Relaxed surfaces of GaSrNdO4 (Cmcm)

Miller indices refer to the conventional cell with roughly a = 5.4 Å, b = 12.6 Å, c = 5.4 Å. A slab's termination, or an adsorbate's site, needn't be the most stable one. Unless it was free, the lattice is the bulk crystal's, which may come from another functional.

A (001) slab (4 Ga, 4 Nd, 16 O and 4 Sr atoms), relaxed in r2SCAN+rVV10 with the first 12 atoms held:
28
Lattice="5.4155 0 0 -2.7077 6.2647 0 0 0 26.3576" pbc="T T F"
O 0 0.937 11.824
Sr 2.708 1.313 11.824
Ga 0 3.193 11.824
Nd 2.708 4.865 11.824
O 0 5.182 11.824
O -1.354 3.132 13.179
O 1.354 3.132 13.179
O 2.708 1.083 14.533
Nd 0 1.4 14.533
Ga 2.708 3.071 14.533
Sr 0 4.951 14.533
O 2.708 5.328 14.533
O 0.99 2.985 8.037
O 2.995 1.188 9.075
Ga 2.517 3.097 9.11
Sr 0.028 4.98 9.099
Nd -0.054 1.35 9.291
O 2.722 5.195 9.32
O -1.283 3.167 10.34
O 1.426 3.059 10.631
O -1.282 3.206 15.726
O 1.425 3.097 16.018
O 0.015 1.07 17.038
Nd 2.654 4.914 17.067
Ga -0.191 3.168 17.248
Sr 2.736 1.284 17.258
O 0.287 5.076 17.283
O 3.698 3.279 18.32

A (021) slab (6 Ga, 6 Nd, 24 O and 6 Sr atoms), relaxed in r2SCAN+rVV10 with the first 18 atoms held:
42
Lattice="5.4155 0 0 -2.7077 8.2831 0 0 0 27.815" pbc="T T F"
Sr 0 8.176 11.693
O -1.354 5.914 11.858
O 1.354 5.914 11.858
Sr 2.708 3.652 12.024
O 0 3.367 12.27
Ga 2.708 6.754 12.923
O 2.708 1.84 13.591
Nd 0 1.6 13.799
O -1.354 7.687 13.908
O 1.354 7.687 13.908
Nd 0 5.49 14.016
O 2.708 5.25 14.224
Ga 2.708 0.336 14.892
O 0 3.723 15.545
Sr 2.708 3.438 15.791
O 1.354 1.176 15.957
O 4.062 1.176 15.957
Sr 2.708 7.197 16.122
O 2.739 2.499 7.337
Sr 2.636 0.273 7.91
O 0.228 0.185 8.637
Ga 2.7 3.285 8.885
O 0.26 6.779 9.571
O 3.934 4.428 9.655
O 1.241 4.005 9.775
Nd 2.652 6.58 9.849
Nd -0.082 1.978 10.043
O 2.955 1.782 10.127
Ga -0.005 5.183 10.617
O 0.015 0.196 11.563
O 0.015 6.894 16.252
Ga -0.005 1.907 17.198
O 2.955 5.308 17.688
Nd -0.082 5.112 17.772
Nd 2.652 0.51 17.966
O 1.241 3.085 18.04
O 0.26 0.311 18.244
O 3.934 2.662 18.16
Ga 2.7 3.805 18.93
O 0.228 6.905 19.178
Sr 2.636 6.817 19.905
O 2.739 4.591 20.478

A (010) slab (4 Ga, 4 Nd, 16 O and 4 Sr atoms), relaxed in r2SCAN+rVV10 with the first 8 atoms held:
28
Lattice="5.4155 0 0 0 5.4188 0 0 0 26.1755" pbc="T T F"
Nd 2.708 1.355 11.688
Sr 0 4.064 11.774
O 0 1.355 12.005
O 2.708 4.064 12.151
O 2.708 1.355 14.025
O 0 4.064 14.17
Sr 0 1.355 14.401
Nd 2.708 4.064 14.488
O 2.708 4.064 7.912
O 0 1.355 7.961
Sr 2.708 1.355 8.101
Nd 0 4.064 8.364
Ga 2.708 4.064 9.898
Ga 0 1.355 9.976
O 1.357 2.725 9.977
O 4.059 2.725 9.977
O 1.357 5.403 9.977
O 4.059 5.403 9.977
O 1.357 0.016 16.199
O 4.059 0.016 16.199
O 1.357 2.694 16.199
O 4.059 2.694 16.199
Ga 0 4.064 16.2
Ga 2.708 1.355 16.278
Nd 0 1.355 17.812
Sr 2.708 4.064 18.075
O 0 4.064 18.215
O 2.708 1.355 18.263

A (101) slab (12 Ga, 12 Nd, 48 O and 12 Sr atoms), relaxed in r2SCAN+rVV10 with the first 28 atoms held:
84
Lattice="7.661 0 0 0 12.5294 0 0 0 25.0962" pbc="T T F"
Sr 6.705 1.313 11.59
Nd 2.875 1.4 11.59
O 0.959 3.132 11.59
O 4.79 3.132 11.59
Nd 6.705 4.865 11.59
Sr 2.875 4.951 11.59
O 6.705 7.202 11.59
O 2.875 7.347 11.59
Ga 2.875 9.336 11.59
O 0.959 9.397 11.59
O 4.79 9.397 11.59
Ga 6.705 9.458 11.59
O 6.705 11.447 11.59
O 2.875 11.592 11.59
O 4.791 0.937 13.506
O 0.961 1.083 13.506
Ga 0.961 3.071 13.506
O 2.876 3.132 13.506
O 6.706 3.132 13.506
Ga 4.791 3.193 13.506
O 4.791 5.182 13.506
O 0.961 5.328 13.506
Sr 4.791 7.578 13.506
Nd 0.961 7.665 13.506
O 2.876 9.397 13.506
O 6.706 9.397 13.506
Nd 4.791 11.129 13.506
Sr 0.961 11.216 13.506
O 0.955 3.064 7.616
O 4.786 3.201 7.616
O 0.945 9.402 7.691
O 4.776 9.392 7.691
Ga 6.704 9.123 7.812
Ga 2.874 9.671 7.812
Sr 2.881 1.322 7.861
Sr 6.711 4.943 7.861
Nd 6.733 1.41 8.043
Nd 2.903 4.855 8.043
O 6.583 7.266 8.017
O 2.753 11.528 8.017
O 3.004 7.002 8.156
O 6.834 11.792 8.156
O 4.853 1.153 9.585
Ga 0.972 3.135 9.65
Ga 4.803 3.13 9.65
O 1.023 5.111 9.585
Sr 1.004 7.59 9.64
Nd 4.73 7.649 9.611
Nd 0.9 11.145 9.611
Sr 4.834 11.204 9.64
O 0.946 1.075 9.677
O 2.887 3.067 9.696
O 6.717 3.198 9.696
O 4.777 5.19 9.677
O 2.875 9.382 9.672
O 6.706 9.412 9.672
O 0.96 3.118 15.424
O 4.79 3.147 15.424
O 2.889 7.339 15.419
O 0.948 9.332 15.4
Ga 2.863 9.4 15.447
Ga 6.693 9.394 15.447
O 4.779 9.462 15.4
O 6.72 11.455 15.419
Sr 2.831 1.326 15.457
Nd 6.766 1.384 15.485
Nd 2.935 4.881 15.485
Sr 6.662 4.939 15.457
O 6.643 7.418 15.511
O 2.812 11.376 15.511
O 0.831 0.738 16.94
O 4.662 5.527 16.94
O 4.913 1.001 17.079
O 1.083 5.264 17.079
Nd 4.763 7.674 17.053
Nd 0.932 11.12 17.053
Sr 0.954 7.586 17.236
Sr 4.785 11.208 17.236
Ga 4.792 2.858 17.285
Ga 0.962 3.406 17.285
O 2.89 3.137 17.406
O 6.72 3.128 17.406
O 2.88 9.329 17.48
O 6.711 9.465 17.48

A (010) slab (6 Ga, 6 Nd, 24 O and 6 Sr atoms), relaxed in r2SCAN+rVV10 with the first 16 atoms held:
42
Lattice="5.4155 0 0 0 5.4188 0 0 0 32.4402" pbc="T T F"
O 2.708 4.064 12.151
O 2.708 1.355 14.025
O 0 4.064 14.17
Sr 0 1.355 14.401
Nd 2.708 4.064 14.488
O 1.354 0 16.22
O 4.062 0 16.22
O 1.354 2.709 16.22
O 4.062 2.709 16.22
Ga 0 4.064 16.159
Ga 2.708 1.355 16.281
Nd 0 1.355 17.952
Sr 2.708 4.064 18.039
O 2.708 1.355 18.27
O 0 4.064 18.415
O 0 1.355 20.289
O 2.708 4.064 7.912
O 0 1.355 7.963
Sr 2.708 1.355 8.102
Nd 0 4.064 8.373
Ga 2.708 4.064 9.895
Ga 0 1.355 9.97
O 1.358 2.726 9.981
O 4.058 2.726 9.981
O 1.358 5.402 9.981
O 4.058 5.402 9.981
Nd 2.708 1.355 11.691
Sr 0 4.064 11.804
O 0 1.355 11.98
O 2.708 4.064 20.46
Sr 2.708 1.355 20.636
Nd 0 4.064 20.749
O 1.35 0.016 22.459
O 4.065 0.016 22.459
Ga 0 1.355 22.545
O 1.35 2.693 22.459
O 4.065 2.693 22.459
Ga 2.708 4.064 22.47
Nd 2.708 1.355 24.067
Sr 0 4.064 24.339
O 0 1.355 24.528
O 2.708 4.064 24.478
